Relaxed crystal structures

LaSbTe3 (P4/nmm), relaxed in r2SCAN+rVV10:
{"group": "P4/nmm", "origin": 2, "cell": {"a": 4.37, "c": 17.235}, "sites": [["La", "2c", 0.25, 0.25, 0.1259], ["Sb", "2c", 0.25, 0.25, 0.4866], ["Te", "2c", 0.25, 0.25, 0.9295], ["Te", "4f", 0.75, 0.25, 0.2788]]}

LaSbTe3 (Pnma), relaxed in r2SCAN+rVV10:
{"group": "Pnma", "cell": {"a": 8.898, "b": 4.549, "c": 15.789}, "sites": [["La", "4c", 0.4106, 0.25, 0.8361], ["Sb", "4c", 0.1426, 0.25, 0.0593], ["Te", "4c", 0.3148, 0.25, 0.2115], ["Te", "4c", 0.1504, 0.25, 0.4937], ["Te", "4c", 0.0339, 0.25, 0.8605]]}

LaSbTe3 (Ama2), relaxed in r2SCAN+rVV10:
{"group": "Ama2", "cell": {"a": 4.387, "b": 65.404, "c": 4.457}, "sites": [["La", "4b", 0.25, 0.0689, 0.0002], ["La", "4b", 0.25, 0.3657, 0], ["Sb", "4b", 0.25, 0.2286, 0.0332], ["Sb", "4b", 0.25, 0.272, 0.9645], ["Te", "4b", 0.25, 0.0289, 0.5001], ["Te", "4b", 0.25, 0.1204, 0.0001], ["Te", "4b", 0.25, 0.1745, 0.5008], ["Te", "4b", 0.25, 0.3256, 0.5002], ["Te", "4b", 0.25, 0.4168, 0.0002], ["Te", "4b", 0.25, 0.4712, 0.5001]]}

LaSbTe3 (Pnma), relaxed in r2SCAN+rVV10:
{"group": "Pnma", "cell": {"a": 13.076, "b": 4.344, "c": 11.885}, "sites": [["La", "4c", 0.3077, 0.25, 0.4845], ["Sb", "4c", 1.035, 0.25, 0.2985], ["Te", "4c", 0.0295, 0.25, 0.8734], ["Te", "4c", 0.8797, 0.25, 0.547], ["Te", "4c", 0.2278, 0.25, 0.1909]]}

LaSbTe3 (P21/m), relaxed in r2SCAN+rVV10:
{"group": "P2_1/m", "cell": {"a": 4.381, "b": 4.408, "c": 18.59, "beta": 91.86}, "sites": [["La", "2e", 0.2658, 0.25, 0.1176], ["Te", "2e", 0.2409, 0.25, 0.9355], ["Te", "2e", 0.7827, 0.25, 0.2427], ["Sb", "2e", 0.8154, 0.25, 0.3919], ["Te", "2e", 0.7537, 0.25, 0.5847]]}

LaSbTe3 (P2/m), relaxed in r2SCAN+rVV10:
{"group": "P2/m", "cell": {"a": 4.442, "b": 4.386, "c": 131.286, "beta": 90.96}, "sites": [["Sb", "2m", 0.9711, 0, 0.0121], ["Sb", "2n", 0.541, 0.5, 0.0121], ["Sb", "2n", 0.4807, 0.5, 0.035], ["Sb", "2m", 0.0553, 0, 0.035], ["Sb", "2m", -0.0025, 0, 0.0598], ["Sb", "2n", 0.5637, 0.5, 0.0597], ["Sb", "2n", 0.505, 0.5, 0.0818], ["Sb", "2m", 0.0807, 0, 0.0818], ["Te", "2m", 0.5549, 0, 0.1088], ["Te", "2n", 0.0538, 0.5, 0.1088], ["La", "2m", 0.0646, 0, 0.1288], ["Te", "2n", 0.568, 0.5, 0.1357], ["Te", "2m", 0.0772, 0, 0.1543], ["La", "2n", 0.5808, 0.5, 0.1614], ["Te", "2m", 0.5907, 0, 0.1814], ["Te", "2n", 0.0907, 0.5, 0.1813], ["Te", "2n", 0.6054, 0.5, 0.2101], ["Te", "2m", 0.1054, 0, 0.2101], ["La", "2n", 0.1153, 0.5, 0.2301], ["Te", "2m", 0.6188, 0, 0.2372], ["Te", "2n", 0.1281, 0.5, 0.2557], ["La", "2m", 0.6316, 0, 0.2627], ["Te", "2n", 0.6415, 0.5, 0.2827], ["Te", "2m", 0.1415, 0, 0.2827], ["Te", "2m", 0.6561, 0, 0.3115], ["Te", "2n", 0.1561, 0.5, 0.3115], ["La", "2m", 0.166, 0, 0.3315], ["Te", "2n", 0.6695, 0.5, 0.3386], ["Te", "2m", 0.1788, 0, 0.3571], ["La", "2n", 0.6823, 0.5, 0.3642], ["Te", "2m", 0.6922, 0, 0.3842], ["Te", "2n", 0.1922, 0.5, 0.3842], ["Te", "2n", 0.7067, 0.5, 0.4129], ["Te", "2m", 0.2067, 0, 0.413], ["La", "2n", 0.2166, 0.5, 0.433], ["Te", "2m", 0.7201, 0, 0.44], ["Te", "2n", 0.2293, 0.5, 0.4585], ["La", "2m", 0.7328, 0, 0.4656], ["Te", "2n", 0.7428, 0.5, 0.4856], ["Te", "2m", 0.2428, 0, 0.4856]]}

LaSbTe3 (P21/m), relaxed in r2SCAN+rVV10:
{"group": "P2_1/m", "cell": {"a": 4.478, "b": 4.392, "c": 33.176, "beta": 92.58}, "sites": [["Sb", "2e", 0.2158, 0.25, 0.0045], ["Sb", "2e", 0.2077, 0.25, 0.0915], ["Te", "2e", 0.6272, 0.75, 0.1059], ["Te", "2e", 0.6549, 0.25, 0.2148], ["Te", "2e", 0.1551, 0.75, 0.2146], ["La", "2e", 0.1809, 0.25, 0.2926], ["Te", "2e", 0.6905, 0.75, 0.3215], ["Te", "2e", 0.2151, 0.25, 0.3953], ["La", "2e", 0.7239, 0.75, 0.4216], ["Te", "2e", 0.75, 0.25, 0.5001]]}

LaSbTe3 (P2/c), relaxed in r2SCAN+rVV10:
{"group": "P2/c", "cell": {"a": 32.714, "b": 4.388, "c": 17.898, "beta": 93.91}, "sites": [["Sb", "4g", 0.0434, 0.0001, 0.0145], ["Sb", "4g", 0.0434, 0.5001, 0.1217], ["Sb", "4g", 0.0434, 0.0002, 0.2645], ["Sb", "4g", 0.0434, 0.5003, 0.3717], ["Te", "4g", 0.1512, 0.5092, 0.0185], ["Te", "4g", 0.1513, 0.9919, 0.1437], ["Te", "4g", 0.1512, 0.4998, 0.2685], ["Te", "4g", 0.1513, 0.0081, 0.3938], ["La", "4g", 0.2313, 0.0021, 0.0288], ["La", "4g", 0.2312, 0, 0.2788], ["Te", "4g", 0.2592, 0.5005, 0.1573], ["Te", "4g", 0.2592, 0.4995, 0.4072], ["Te", "4g", 0.3338, 0.002, 0.0415], ["Te", "4g", 0.3337, 0, 0.2915], ["La", "4g", 0.3619, 0.5054, 0.17], ["La", "4g", 0.3619, 0.4949, 0.42], ["Te", "4g", 0.4429, 0.4664, 0.0552], ["Te", "4g", 0.4423, 0.0223, 0.1799], ["Te", "4g", 0.4421, 0.4981, 0.305], ["Te", "4g", 0.4423, 0.9792, 0.4301]]}

LaSbTe3 (R3m), relaxed in r2SCAN+rVV10:
{"group": "R3m", "cell": {"a": 4.442, "c": 31.427}, "sites": [["La", "3a", 0, 0, 0.4016], ["Sb", "3a", 0, 0, 0.6031], ["Te", "3a", 0, 0, 0.0017], ["Te", "3a", 0, 0, 0.7909], ["Te", "3a", 0, 0, 0.2195]]}

LaSbTe3 (P21/m), relaxed in r2SCAN+rVV10:
{"group": "P2_1/m", "cell": {"a": 4.599, "b": 4.549, "c": 15.128, "beta": 91.26}, "sites": [["La", "2e", 0.2612, 0.25, 0.1369], ["Te", "2e", 0.2437, 0.25, 0.918], ["Te", "2e", 0.7785, 0.25, 0.2989], ["Te", "2e", 0.2739, 0.75, 0.3004], ["Sb", "2e", 0.7782, 0.25, 0.4981]]}

LaSbTe3 (Pm), relaxed in r2SCAN+rVV10:
{"group": "Pm", "cell": {"a": 4.413, "b": 4.411, "c": 33.15, "beta": 90.67}, "sites": [["Sb", "1a", 0.2158, 0, 0.0045], ["Te", "1b", 0.6986, 0.5, 0.9969], ["Sb", "1a", 0.2571, 0, 0.0907], ["Sb", "1b", 0.6782, 0.5, 0.9092], ["Te", "1b", 0.7116, 0.5, 0.1022], ["Te", "1a", 0.2553, 0, 0.8958], ["Te", "1a", 0.7161, 0, 0.211], ["Te", "1b", 0.2665, 0.5, 0.787], ["Te", "1b", 0.2162, 0.5, 0.2111], ["Te", "1a", 0.7663, 0, 0.7869], ["La", "1a", 0.2231, 0, 0.2899], ["La", "1b", 0.7597, 0.5, 0.7082], ["Te", "1b", 0.7256, 0.5, 0.3184], ["Te", "1a", 0.2573, 0, 0.6798], ["Te", "1a", 0.2321, 0, 0.3922], ["Te", "1b", 0.7509, 0.5, 0.606], ["La", "1b", 0.7345, 0.5, 0.4192], ["La", "1a", 0.2485, 0, 0.5788], ["Sb", "1a", 0.7416, 0, 0.499], ["Te", "1b", 0.2415, 0.5, 0.4992]]}

LaSbTe3 (P21), relaxed in r2SCAN+rVV10:
{"group": "P2_1", "cell": {"a": 13.443, "b": 4.4, "c": 33.144, "beta": 92.64}, "sites": [["Sb", "2a", 0.0717, 0.2515, 0.0046], ["Sb", "2a", 0.4051, 0.25, 0.0046], ["Sb", "2a", 0.7384, 0.2501, 0.0046], ["Sb", "2a", 0.0689, 0.2524, 0.0916], ["Sb", "2a", 0.4023, 0.2491, 0.0916], ["Sb", "2a", 0.7355, 0.2501, 0.0916], ["Te", "2a", 0.2083, 0.7529, 0.1058], ["Te", "2a", 0.5417, 0.749, 0.106], ["Te", "2a", 0.8749, 0.7499, 0.106], ["Te", "2a", 0.2176, 0.2831, 0.2143], ["Te", "2a", 0.5526, 0.2334, 0.2148], ["Te", "2a", 0.8828, 0.2343, 0.2148], ["Te", "2a", 0.0517, 0.7351, 0.2147], ["Te", "2a", 0.3838, 0.736, 0.2147], ["Te", "2a", 0.7177, 0.7784, 0.2145], ["La", "2a", 0.0597, 0.2457, 0.2925], ["La", "2a", 0.3933, 0.2459, 0.2925], ["La", "2a", 0.7265, 0.2564, 0.2929], ["Te", "2a", 0.2298, 0.7488, 0.3214], ["Te", "2a", 0.5631, 0.7496, 0.3215], ["Te", "2a", 0.8965, 0.7496, 0.3215], ["Te", "2a", 0.0715, 0.2493, 0.3952], ["Te", "2a", 0.4048, 0.2493, 0.3952], ["Te", "2a", 0.7382, 0.2494, 0.3954], ["La", "2a", 0.2411, 0.7495, 0.4214], ["La", "2a", 0.5744, 0.7493, 0.4215], ["La", "2a", 0.9078, 0.7493, 0.4215], ["Te", "2a", 0.25, 0.2494, 0.5], ["Te", "2a", 0.5834, 0.2493, 0.5001], ["Te", "2a", 0.9167, 0.2493, 0.5001]]}

LaSbTe3 (Cmcm), relaxed in r2SCAN+rVV10:
{"group": "Cmcm", "cell": {"a": 4.378, "b": 14.017, "c": 10.859}, "sites": [["La", "4c", 0, 0.2489, 0.25], ["Sb", "4a", 0, 0, 0], ["Te", "4c", 0, 0.9157, 0.25], ["Te", "8f", 0, 0.3497, 0.5505]]}

La2Te3 (I-42d), no spin, relaxed in r2SCAN+rVV10:
{"group": "I-42d", "cell": {"a": 9.643, "c": 29.03}, "sites": [["La", "8c", 0, 0, 0.3328], ["La", "8d", 0.8807, 0.25, 0.125], ["La", "16e", 0.8688, 0.2565, 0.4599], ["Te", "16e", 0.0741, 0.8215, 0.8972], ["Te", "16e", 0.0792, 0.8243, 0.2343], ["Te", "16e", 0.0739, 0.8264, 0.5672]]}

LaSbTe3 (P21/m), relaxed in r2SCAN+rVV10:
{"group": "P2_1/m", "cell": {"a": 4.455, "b": 4.393, "c": 65.853, "beta": 91.55}, "sites": [["La", "2e", 0.1284, 0.25, 0.1944], ["La", "2e", 0.3458, 0.25, 0.7406], ["La", "2e", 0.7343, 0.25, 0.4605], ["La", "2e", 0.7917, 0.25, 0.6046], ["Sb", "2e", 0.2179, 0.25, 0.0025], ["Sb", "2e", 0.2211, 0.25, 0.0465], ["Sb", "2e", 0.3235, 0.25, 0.9059], ["Sb", "2e", 0.3414, 0.25, 0.9496], ["Te", "2e", 0.1016, 0.25, 0.1005], ["Te", "2e", 0.1486, 0.25, 0.2453], ["Te", "2e", 0.1927, 0.25, 0.3561], ["Te", "2e", 0.25, 0.25, 0.4999], ["Te", "2e", 0.3073, 0.25, 0.6438], ["Te", "2e", 0.3661, 0.25, 0.7917], ["Te", "2e", 0.6128, 0.25, 0.1546], ["Te", "2e", 0.6701, 0.25, 0.2991], ["Te", "2e", 0.7142, 0.25, 0.4101], ["Te", "2e", 0.771, 0.25, 0.5528], ["Te", "2e", 0.8299, 0.25, 0.7009], ["Te", "2e", 0.8872, 0.25, 0.8455]]}
